Relaxed structures from a DFT study of these cases:
- a (001) superlattice of perovskite SrTiO3 and CaHfO3; 1 and 1 cation planes in turn, stress-free
- perovskite CaHfO3; stress-free

They can include metastable forms, forms that only their symmetry keeps from distorting, and reference structures, such as a clean host or a free molecule. Many lattices were held, and may come from another functional. Learned potentials proposed many of the starting structures, and made any amorphous part.

A crystal, started in the perovskite structure (4 Ca, 4 Hf, 24 O, 4 Sr and 4 Ti atoms), loosely relaxed in PBEsol with the lattice free:
40
Lattice="7.8853 0.0104 0.0019 0.0104 7.9087 -0.043 0.0019 -0.0431 7.8779" pbc="T T T"
Sr 7.873 0.112 0.024
O 1.732 2.24 0.043
O 6.199 2.226 0.044
O 2.259 5.736 0.032
O 5.656 5.725 0.04
Sr 3.925 3.893 0.198
Sr 3.927 7.8 0.162
O 3.981 1.92 1.683
O 0.043 5.774 1.738
O 1.791 0.071 1.75
O 6.109 0.062 1.759
Ti 1.896 1.923 1.997
Ti 5.836 1.9 1.97
Ti 1.91 5.879 1.979
Ti 5.823 5.886 2.007
O 3.981 6.2 2.214
O 0.041 2.149 2.318
O 2.157 4.024 2.252
O 5.76 4.018 2.25
Ca 7.848 0.054 3.656
Ca 7.851 4.121 3.705
O 2.387 1.717 3.836
O 5.564 1.707 3.844
O 1.654 6.311 3.825
O 6.292 6.259 3.826
Ca 3.926 3.665 3.889
Ca 3.919 7.774 4.013
O 3.949 5.494 5.359
O 1.499 3.917 5.503
O 6.396 3.917 5.535
O 0.006 1.364 5.603
Hf 1.98 5.892 5.831
Hf 5.907 5.894 5.841
Hf 1.964 1.945 5.861
Hf 5.922 1.945 5.87
O 3.947 2.492 6.038
O 2.472 7.875 6.049
O 5.427 7.874 6.05
O 7.891 6.2 6.243
Sr 7.871 4.041 7.828

A crystal, started in the perovskite structure (CaHfSrTiO6), relaxed in PBEsol with the lattice free:
{"group": "Pc", "cell": {"a": 7.864, "b": 5.564, "c": 5.627, "beta": 90.3}, "sites": [["Ca", "2a", 0.5086, 0.2482, 0.5469], ["Hf", "2a", 0.2521, 0.2504, 0.0028], ["O", "2a", 0.2224, 0.4391, 0.6904], ["O", "2a", 0.2994, 0.059, 0.3087], ["O", "2a", 0.5093, 0.3324, 0.9677], ["O", "2a", 0.7082, 0.0252, 0.2626], ["O", "2a", 0.777, 0.4832, 0.7215], ["O", "2a", 0.9907, 0.1925, 0.0041], ["Sr", "2a", 0.9836, 0.2524, 0.4828], ["Ti", "2a", 0.7413, 0.2545, 0.0215]]}

A crystal, started in the perovskite structure (CaHfSrTiO6), relaxed in r2SCAN+rVV10 with the lattice free:
{"group": "Pc", "cell": {"a": 7.876, "b": 5.573, "c": 5.625, "beta": 90.22}, "sites": [["Ca", "2a", 0.5091, 0.2484, 0.5441], ["Hf", "2a", 0.2523, 0.2506, 0.0027], ["O", "2a", 0.2236, 0.4401, 0.6914], ["O", "2a", 0.2974, 0.0585, 0.3085], ["O", "2a", 0.5092, 0.3299, 0.9696], ["O", "2a", 0.709, 0.0245, 0.262], ["O", "2a", 0.7756, 0.484, 0.7226], ["O", "2a", 0.9906, 0.1947, 0.0032], ["Sr", "2a", 0.9842, 0.2519, 0.4844], ["Ti", "2a", 0.7415, 0.2546, 0.0205]]}

A crystal, started in the perovskite structure (CaHfSrTiO6), relaxed in LDA with the lattice free:
{"group": "Pc", "cell": {"a": 7.802, "b": 5.503, "c": 5.566, "beta": 90.25}, "sites": [["Ca", "2a", 0.5092, 0.2476, 0.5478], ["Hf", "2a", 0.2521, 0.2504, 0.0028], ["O", "2a", 0.2221, 0.4359, 0.6875], ["O", "2a", 0.3015, 0.0608, 0.3106], ["O", "2a", 0.5093, 0.3349, 0.9676], ["O", "2a", 0.7074, 0.0251, 0.2661], ["O", "2a", 0.777, 0.4814, 0.7224], ["O", "2a", 0.9903, 0.192, 0.0053], ["Sr", "2a", 0.9826, 0.2529, 0.4806], ["Ti", "2a", 0.7409, 0.2542, 0.0183]]}
